Relaxed structures: C2/c LuNbO4(010) on P42/nmc HfO2(001)

1 cell of LuNbO4(010) on 2 of HfO2(001), with [101] along [110]; the film is strained by +2.8% and −4.4% in the plane and +1.0% along its normal. The learned potential PET-MAD placed the film on the substrate, for up to three pairs of terminations. DFT then relaxed up to 6 Å on each side of the interface, with the rest of the substrate held and the rest of the film rigid, and the same atoms of each slab alone.

The interface (14 Hf, 8 Lu, 8 Nb and 60 O atoms), relaxed in r2SCAN+rVV10:
90
Lattice="3.5642 3.5642 0 -3.5642 3.5642 0 0 0 53.76" pbc="T T F"
O -1.809 3.572 7.342
O 1.755 3.572 7.342
Hf 1.76 1.789 8.286
Hf 1.76 5.354 8.286
O -0.022 1.791 9.22
O -0.022 5.355 9.22
O -1.803 3.571 9.951
O 1.761 3.571 9.951
Hf -0.024 3.565 10.924
Hf 3.541 3.565 10.924
O -0.004 1.783 11.923
O -0.004 5.347 11.923
O -1.78 3.564 12.521
O 1.784 3.564 12.521
Hf -1.782 1.782 13.534
Hf 1.782 1.782 13.534
O 0 1.782 14.573
O 0 5.346 14.573
O -1.782 3.564 15.072
O 1.782 3.564 15.072
Hf 0 0 16.11
Hf 0 3.564 16.11
O 0 1.782 17.149
O 0 5.346 17.149
O -1.782 3.564 17.648
O 1.782 3.564 17.648
Hf -1.782 1.782 18.687
Hf 1.782 1.782 18.687
O 0 1.773 19.718
O 0 5.358 19.718
O -1.774 3.567 20.25
O 1.775 3.564 20.25
Hf 0 0 21.269
Hf 0 3.564 21.287
O -0.002 1.777 22.299
O 0.011 5.351 22.299
O -1.781 3.566 22.855
O 1.792 3.562 22.856
Hf -1.776 1.782 23.881
Hf -1.776 5.346 23.862
O 0.023 1.951 24.876
O -0.012 5.181 24.876
O -1.954 3.516 25.466
O 1.965 3.617 25.467
Nb -3.559 3.567 26.466
Lu 0.005 3.567 26.499
O 0.193 1.551 27.5
O -0.185 5.583 27.5
O -1.535 3.374 28.171
O 1.543 3.759 28.172
Nb -1.778 1.785 29.142
Lu -1.777 5.348 29.176
O -0.223 1.54 30.154
O 0.233 5.59 30.155
O 1.564 3.299 30.868
O -1.554 3.829 30.865
Lu 0.006 0.005 31.851
Nb 0.006 3.569 31.859
O -0.25 2.002 32.844
O 0.268 5.136 32.84
O 2.05 3.353 33.574
O -2.031 3.785 33.571
Lu -1.776 1.787 34.565
Nb 1.787 1.788 34.557
O 0.227 2.048 35.549
O -0.217 5.081 35.547
O -2 3.299 36.276
O 2.01 3.829 36.273
Nb 0.006 0.005 37.267
Lu 0.006 3.57 37.259
O 0.268 1.572 38.248
O -0.25 5.567 38.252
O -1.515 3.353 38.981
O 1.534 3.785 38.978
Nb -1.777 1.788 39.965
Lu -1.776 5.351 39.972
O -0.217 1.517 40.954
O 0.227 5.612 40.957
O 1.558 3.326 41.709
O -1.551 3.801 41.707
Lu -3.559 3.568 42.685
Nb 0.004 3.568 42.714
O -0.177 1.969 43.666
O 0.184 5.165 43.666
O 1.972 3.433 44.449
O -1.962 3.701 44.448
Lu -1.776 1.784 45.372
Nb -1.776 5.349 45.376
O 0.231 1.873 46.35
O -0.221 5.26 46.351

The strained slab of C2/c LuNbO4(010) alone (8 Lu, 8 Nb and 32 O atoms), relaxed in r2SCAN+rVV10:
48
Lattice="3.5642 3.5642 0 -3.5642 3.5642 0 0 0 34.56" pbc="T T F"
O -2.007 3.477 6.903
O 2.004 3.668 6.903
Nb -0.002 0.008 7.867
Lu -0.002 3.572 7.89
O 0.191 1.664 8.787
O -0.195 5.479 8.785
O -1.599 3.388 9.562
O 1.596 3.756 9.564
Nb -1.78 1.789 10.52
Lu 1.784 1.789 10.525
O -0.212 1.545 11.507
O 0.217 5.594 11.507
O 1.562 3.303 12.237
O -1.557 3.833 12.235
Lu 0.003 0.01 13.22
Nb 0.003 3.574 13.228
O -0.253 2.007 14.213
O 0.266 5.141 14.209
O 2.047 3.358 14.943
O -2.033 3.79 14.94
Lu -1.778 1.791 15.934
Nb 1.784 1.792 15.927
O 0.224 2.052 16.918
O -0.22 5.085 16.916
O -2.002 3.303 17.645
O 2.007 3.833 17.642
Nb 0.003 0.009 18.636
Lu 0.003 3.574 18.628
O 0.266 1.577 19.617
O -0.253 5.571 19.621
O 1.531 3.79 20.348
O -1.517 3.358 20.351
Nb -1.78 1.792 21.334
Lu 1.786 1.791 21.342
O -0.22 1.521 22.323
O 0.224 5.617 22.326
O 1.556 3.33 23.078
O -1.554 3.805 23.076
Lu 0.003 0.008 24.054
Nb 0.002 3.572 24.083
O -0.179 1.974 25.035
O 0.181 5.17 25.035
O 1.969 3.437 25.818
O -1.965 3.705 25.817
Lu -1.778 1.788 26.741
Nb 1.785 1.789 26.745
O 0.229 1.878 27.72
O -0.223 5.264 27.721
